Relaxed surfaces of MoGe10Te8LiSe4 (P3m1)

Miller indices refer to the conventional cell with roughly a = 8.2 Å, c = 20.8 Å. A slab's termination, or an adsorbate's site, needn't be the most stable one. Unless it was free, the lattice is the bulk crystal's, which may come from another functional.

A (0001) slab (20 Ge, 2 Li, 2 Mo, 8 Se and 16 Te atoms, net moment 6 μB), relaxed in r2SCAN+rVV10 with the first 28 atoms held:
48
Lattice="8.1696 0 0 -4.0848 7.0751 0 0 0 35.2479" pbc="T T F"
Te 0 2.365 12.448
Te -2.037 5.893 12.448
Te 2.037 5.893 12.448
Te 4.085 2.358 12.465
Ge 0 0 13.923
Ge 4.085 0.003 13.977
Ge 2.045 3.536 13.977
Ge 6.125 3.536 13.977
Te 0 4.717 16.097
Te 2.116 1.222 16.187
Te 6.054 1.222 16.187
Te 4.085 4.632 16.187
Ge 0 2.331 17.59
Ge -2.066 5.91 17.59
Ge 2.066 5.91 17.59
Mo 4.085 2.358 17.88
Se 4.085 0.205 19.482
Se 2.22 3.435 19.482
Se 5.95 3.435 19.482
Se 0 0 19.562
Li 0 4.717 20.369
Ge 2.046 1.181 20.841
Ge 6.124 1.181 20.841
Ge 4.085 4.713 20.841
Te 4.085 2.358 22.908
Te 0 2.29 22.97
Te -2.102 5.93 22.97
Te 2.102 5.93 22.97
Li 4.085 2.358 7.888
Se 0 0 9.005
Se 4.085 0.044 8.983
Se 2.081 3.516 8.983
Se 6.089 3.516 8.983
Ge 0 4.717 10.145
Ge 2.003 1.156 10.247
Ge 6.167 1.156 10.247
Ge 4.085 4.763 10.247
Ge -2.016 3.553 24.35
Ge 2.016 3.553 24.35
Ge 0 7.045 24.35
Mo 0 0 24.708
Te 1.964 1.134 26.43
Te 6.205 1.134 26.43
Te 4.085 4.807 26.43
Te 0 4.717 26.601
Ge 0 2.273 27.977
Ge -2.116 5.938 27.977
Ge 2.116 5.938 27.977

A (0001) slab (40 Ge, 4 Li, 4 Mo, 16 Se and 32 Te atoms, net moment 10.5 μB), relaxed in r2SCAN+rVV10 with the first 48 atoms held:
96
Lattice="-4.0848 7.0751 0 -12.2544 -7.0751 0 0 0 33.4058" pbc="T T F"
Ge -12.254 -4.744 12.34
Ge -14.321 -1.165 12.34
Ge -10.188 -1.165 12.34
Ge -6.151 -1.165 12.34
Ge -2.019 -1.165 12.34
Ge -8.17 2.331 12.34
Li -8.17 -4.717 12.565
Li -4.085 2.358 12.565
Se -10.163 -3.566 14.301
Se -6.176 -3.566 14.301
Se -12.254 0.057 14.301
Se -4.085 0.057 14.301
Se -6.078 3.509 14.301
Se -2.091 3.509 14.301
Se -8.17 0 14.365
Se 0 0 14.365
Ge -12.254 -2.358 15.539
Ge -4.085 -2.358 15.539
Ge -10.202 -5.89 15.602
Ge -8.17 -2.37 15.602
Ge -10.222 1.185 15.602
Ge -6.117 1.185 15.602
Ge -2.053 1.185 15.602
Ge -4.085 4.705 15.602
Te -12.254 -4.71 17.723
Te -8.17 -4.717 17.74
Te -14.291 -1.182 17.723
Te -10.217 -1.182 17.723
Te -6.122 -1.182 17.723
Te -2.048 -1.182 17.723
Te -8.17 2.365 17.723
Te -4.085 2.358 17.74
Ge -8.17 0 19.198
Ge 0 0 19.198
Ge -10.21 -3.539 19.251
Ge -6.13 -3.539 19.251
Ge -12.254 0.003 19.251
Ge -4.085 0.003 19.251
Ge -6.125 3.536 19.251
Ge -2.045 3.536 19.251
Te -12.254 -2.358 21.371
Te -4.085 -2.358 21.371
Te -10.139 -5.853 21.462
Te -8.17 -2.443 21.462
Te -10.285 1.222 21.462
Te -6.054 1.222 21.462
Te -2.116 1.222 21.462
Te -4.085 4.632 21.462
Te -8.171 -4.717 7.219
Te -4.086 2.358 7.217
Te -12.256 -4.85 7.407
Te -14.413 -1.113 7.407
Te -10.097 -1.113 7.407
Te -6.244 -1.114 7.409
Te -1.928 -1.113 7.407
Te -8.171 2.225 7.409
Ge -10.207 -3.542 8.668
Ge -6.136 -3.543 8.668
Ge -12.256 0.006 8.668
Ge -4.085 0.007 8.667
Ge -6.121 3.534 8.667
Ge -2.051 3.532 8.667
Mo -8.17 0 9.127
Mo 0 0 9.127
Te -10.257 -5.922 10.834
Te -8.169 -2.307 10.835
Te -10.167 1.154 10.835
Te -6.173 1.153 10.835
Te -1.998 1.153 10.834
Te -4.085 4.768 10.834
Te -12.254 -2.358 10.926
Te -4.085 -2.358 10.926
Ge -12.273 -4.806 22.831
Ge -14.384 -1.15 22.831
Ge -2.004 -1.157 22.83
Ge -10.152 -1.144 22.813
Ge -6.284 -1.065 22.946
Ge -8.149 2.165 22.946
Mo -8.173 -4.718 23.176
Mo -4.081 2.361 23.172
Li -4.108 -2.372 24.321
Li -12.3 -2.385 24.554
Se -6.363 -3.674 24.838
Se -7.92 0.144 24.803
Se -4.087 0.235 24.782
Se -5.925 3.418 24.782
Se -9.961 -3.67 24.883
Se -12.244 0.284 24.883
Se -2.306 3.385 24.893
Se -0.205 -0.119 24.977
Ge -6.128 1.179 26.113
Ge -2.126 1.083 26.189
Ge -4.21 4.692 26.189
Ge -9.567 -5.523 26.534
Ge -8.139 -3.021 26.484
Ge -10.77 1.536 26.484

A (10-12) slab (40 Ge, 4 Li, 4 Mo, 16 Se and 32 Te atoms, net moment 12 μB), relaxed in r2SCAN+rVV10 with the first 24 atoms held:
96
Lattice="8.1696 0 0 0 25.2337 0 0 0 26.1043" pbc="T T F"
Li 4.085 12.68 12.956
Ge 0 0.347 13.148
Ge 4.085 0.392 13.193
Ge 4.085 4.699 13.247
Ge 0 13.069 13.225
Ge 0 4.744 13.275
Ge 4.085 17.315 13.27
Ge 0 21.594 13.329
Te 2.037 2.815 13.399
Te 6.133 2.815 13.399
Ge 4.085 9.042 13.373
Te 1.983 15.514 13.41
Te 6.186 15.514 13.41
Mo 0 17.556 13.41
Te 1.973 19.632 13.44
Te 6.197 19.632 13.44
Li 4.085 21.795 13.433
Te 1.969 7.258 13.505
Te 6.201 7.258 13.505
Mo 0 9.298 13.514
Se 1.865 11.228 13.52
Se 6.304 11.228 13.52
Se 2.091 23.878 13.453
Se 6.078 23.878 13.453
Te 2.027 7.045 7.389
Te 6.142 7.045 7.389
Te 2.105 11.464 7.449
Te 6.064 11.464 7.449
Te 2.139 19.717 7.381
Te 6.031 19.717 7.381
Te 2.135 23.791 7.361
Te 6.034 23.791 7.361
Se 1.957 2.793 7.545
Se 6.213 2.793 7.545
Ge 4.085 4.382 7.513
Ge 4.085 0.488 7.599
Ge 0 4.479 7.575
Ge 4.085 8.944 7.559
Ge 0 13.274 7.641
Se 2.266 15.306 7.582
Se 5.903 15.306 7.582
Ge 4.085 17.098 7.621
Ge 0 21.425 7.551
Mo 4.085 21.726 7.567
Li 0 0.603 7.672
Ge 0 8.893 7.653
Mo 4.085 13.461 7.769
Se 4.085 0.803 10.138
Ge 1.981 2.451 10.135
Ge 6.189 2.451 10.135
Ge 2.055 6.806 10.143
Ge 6.115 6.806 10.143
Ge 2 15.231 10.143
Ge 6.169 15.231 10.143
Ge 2.01 19.411 10.143
Ge 6.16 19.411 10.143
Se 0 0.786 10.248
Te 4.085 4.877 10.242
Ge 2.049 11.173 10.17
Ge 6.121 11.173 10.17
Se 0 13.485 10.165
Ge 2.031 23.722 10.151
Ge 6.139 23.722 10.151
Te 0 4.899 10.312
Te 4.085 9.232 10.268
Se 4.085 13.528 10.273
Te 4.085 17.547 10.337
Te 0 21.82 10.264
Te 4.085 21.843 10.257
Te 0 9.26 10.479
Te 0 17.537 10.497
Se 0 21.882 15.931
Se 4.085 9.317 15.964
Se 0 9.437 16.037
Ge 2.138 11.073 16.029
Ge 6.032 11.073 16.029
Se 4.085 21.851 16.013
Ge 2.098 23.453 15.977
Ge 6.072 23.453 15.977
Te 0 0.663 16.112
Te 4.085 0.685 16.084
Ge 2.006 2.484 16.107
Ge 6.164 2.484 16.107
Te 0 13.384 16.077
Ge 2.082 15.217 16.101
Ge 6.087 15.217 16.101
Te 4.085 4.986 16.185
Ge 2.152 6.845 16.158
Ge 6.018 6.845 16.158
Te 4.085 13.345 16.197
Te 0 17.64 16.223
Ge 2.07 19.509 16.166
Ge 6.1 19.509 16.166
Te 0 5.008 16.259
Te 4.085 17.654 16.268
Li 0 7.493 17.558
